Relaxed structures: P-3m1 Sc2C(01-11) on P63mc GaN(10-10)

3 cells of Sc2C(01-11) on 4 of GaN(10-10), with [1-101] along [2-42-3]; the film is strained by +4.0% and +0.4% in the plane and −1.0% along its normal. The learned potential PET-MAD placed the film on the substrate, for up to three pairs of terminations. DFT then relaxed up to 6 Å on each side of the interface, with the rest of the substrate held and the rest of the film rigid, and the same atoms of each slab alone.

The interface (15 C, 56 Ga, 56 N and 30 Sc atoms), relaxed in r2SCAN+rVV10:
157
Lattice="6.3647 5.1828 0 -6.3647 5.1828 0 0 0 43.2" pbc="T T F"
N -3.182 3.224 6.805
N 0 3.224 6.805
N 3.183 3.224 6.805
N 0 8.407 6.805
Ga -3.184 5.015 7.069
Ga -0.001 5.015 7.069
Ga 3.181 5.015 7.069
Ga -0.001 10.198 7.069
Ga -1.59 2.605 7.61
Ga 1.593 2.605 7.61
Ga -1.59 7.788 7.61
Ga 1.593 7.788 7.61
N -4.774 5.841 7.684
N -1.592 5.841 7.684
N 1.591 5.841 7.684
N 4.773 5.841 7.684
N -1.59 3.223 9.53
N 1.592 3.223 9.53
N -1.59 8.406 9.53
N 1.592 8.406 9.53
Ga -4.774 5.163 9.584
Ga -1.592 5.163 9.584
Ga 1.59 5.163 9.584
Ga 4.773 5.163 9.584
N -0.002 0.646 10.448
Ga -3.181 2.606 10.438
Ga 0.001 2.606 10.438
Ga 3.184 2.606 10.438
N -3.184 5.829 10.448
N -0.002 5.829 10.448
N 3.18 5.829 10.448
Ga 0.001 7.788 10.438
Ga 0 0 12.287
N -3.182 3.23 12.287
N 0 3.23 12.287
N 3.182 3.23 12.287
Ga -3.182 5.183 12.287
Ga 0 5.183 12.287
Ga 3.182 5.183 12.287
N 0 8.413 12.287
Ga -1.591 2.591 13.205
Ga 1.591 2.591 13.205
N -4.774 5.822 13.205
N -1.591 5.822 13.205
N 1.591 5.822 13.205
N 4.774 5.822 13.205
Ga -1.591 7.774 13.205
Ga 1.591 7.774 13.205
N -1.591 3.23 15.043
N 1.591 3.23 15.043
Ga -4.774 5.183 15.043
Ga -1.591 5.183 15.043
Ga 1.591 5.183 15.043
Ga 4.774 5.183 15.043
N -1.591 8.413 15.043
N 1.591 8.413 15.043
N 0 0.639 15.961
Ga -3.182 2.591 15.961
Ga 0 2.591 15.961
Ga 3.182 2.591 15.961
N -3.182 5.822 15.961
N 0 5.822 15.961
N 3.182 5.822 15.961
Ga 0 7.774 15.961
Ga 0 0 17.799
N -3.182 3.23 17.799
N 0 3.23 17.799
N 3.182 3.23 17.799
Ga -3.182 5.183 17.799
Ga 0 5.183 17.799
Ga 3.182 5.183 17.799
N 0 8.413 17.799
Ga -1.591 2.591 18.717
Ga 1.591 2.591 18.717
N -4.774 5.822 18.717
N -1.591 5.822 18.717
N 1.591 5.822 18.717
N 4.774 5.822 18.717
Ga -1.591 7.774 18.717
Ga 1.591 7.774 18.717
N -1.581 3.232 20.549
Ga -4.756 5.181 20.545
Ga -1.59 5.178 20.537
Ga 4.747 5.173 20.531
N 1.592 3.235 20.564
Ga 1.6 5.181 20.565
N -1.599 8.409 20.555
N 1.592 8.405 20.558
N -0.016 0.683 21.369
N -3.162 5.853 21.447
Ga 0.003 2.623 21.498
Ga 3.178 2.619 21.507
N -0.013 5.789 21.473
N 3.192 5.792 21.507
Ga -0.013 7.738 21.464
Ga 3.2 7.74 21.452
Ga 6.282 5.179 23.11
N -3.08 3.255 23.233
Ga -3.079 5.186 23.248
Ga 0.026 5.162 23.319
N -0.074 8.443 23.253
N 0.048 3.193 23.405
N 3.116 3.222 23.386
Ga 3.135 5.213 23.413
N -4.798 5.575 24.089
N 1.55 6.079 24.132
Ga 1.638 8.033 24.128
Ga 1.606 2.328 24.291
N 4.807 5.768 24.344
Ga -1.61 2.625 24.37
N -1.554 5.787 24.387
Ga -1.628 7.876 24.366
Sc 0.176 6.45 25.821
Sc 0.096 10.233 25.762
Sc -3.255 5.034 26.216
C 1.593 8.408 26.169
C 1.586 1.813 26.341
Sc 3.101 6.63 26.429
Sc 0.066 3.378 26.503
Sc 3.13 3.383 26.65
C 1.567 4.915 26.612
Sc 1.484 8.484 28.358
Sc 1.501 1.505 28.498
C -3.378 5.007 28.652
Sc 1.492 5.075 28.704
C 3.021 6.786 28.743
C 3.105 3.272 28.841
Sc -1.886 3.313 29.048
Sc -1.826 6.715 29.048
Sc 4.564 5.051 29.076
Sc 2.792 3.296 30.999
Sc -3.572 5.024 30.999
Sc 2.792 6.751 30.999
C -2.049 3.305 31.279
C 4.316 5.033 31.279
C -2.049 6.76 31.279
Sc -0.53 1.579 31.562
Sc -0.53 5.034 31.562
Sc -0.53 8.489 31.562
Sc -2.227 3.302 33.544
Sc 4.137 5.029 33.544
Sc -2.227 6.757 33.544
C -0.711 1.579 33.796
C -0.711 5.034 33.796
C -0.711 8.489 33.796
Sc 0.835 3.304 33.989
Sc -5.529 5.032 33.989
Sc 0.835 6.76 33.989
Sc -0.774 1.575 36.02
Sc -0.774 5.03 36.02
Sc -0.774 8.486 36.02
C 0.77 3.298 36.203
C -5.594 5.026 36.203
C 0.77 6.753 36.203
Sc 2.147 5.024 36.419
Sc -4.218 6.751 36.419
Sc 2.147 8.479 36.419

The strained slab of P-3m1 Sc2C(01-11) alone (15 C and 30 Sc atoms), relaxed in r2SCAN+rVV10:
45
Lattice="6.3647 5.1828 0 -6.3647 5.1828 0 0 0 24" pbc="T T F"
Sc 0.207 3.286 6.886
Sc -6.158 5.013 6.886
Sc 0.207 6.741 6.885
C 1.594 1.559 7.101
C 1.595 5.014 7.101
C 1.594 8.469 7.101
Sc 3.163 3.287 7.274
Sc -3.201 5.015 7.274
Sc 3.163 6.742 7.274
Sc 1.525 1.559 9.301
Sc 1.525 5.014 9.301
Sc 1.525 8.47 9.301
C 3.043 3.288 9.496
C -3.321 5.015 9.496
C 3.043 6.743 9.497
Sc -1.779 3.289 9.752
Sc 4.586 5.017 9.752
Sc -1.779 6.744 9.752
Sc 2.879 3.286 11.728
Sc -3.486 5.013 11.728
Sc 2.879 6.741 11.728
C -1.963 3.295 12.007
C 4.402 5.022 12.007
C -1.962 6.75 12.007
Sc -0.444 1.568 12.291
Sc -0.444 5.024 12.291
Sc -0.444 8.479 12.291
Sc -2.141 3.292 14.273
Sc 4.223 5.019 14.273
Sc -2.141 6.747 14.273
C -0.625 1.569 14.525
C -0.625 5.024 14.525
C -0.625 8.479 14.525
Sc 0.921 3.294 14.718
Sc -5.443 5.022 14.718
Sc 0.921 6.749 14.718
Sc -0.688 1.565 16.749
Sc -0.688 5.02 16.749
Sc -0.688 8.475 16.749
C 0.857 3.288 16.932
C -5.508 5.016 16.932
C 0.857 6.743 16.932
Sc 2.233 5.013 17.148
Sc -4.132 6.741 17.148
Sc 2.233 8.469 17.148
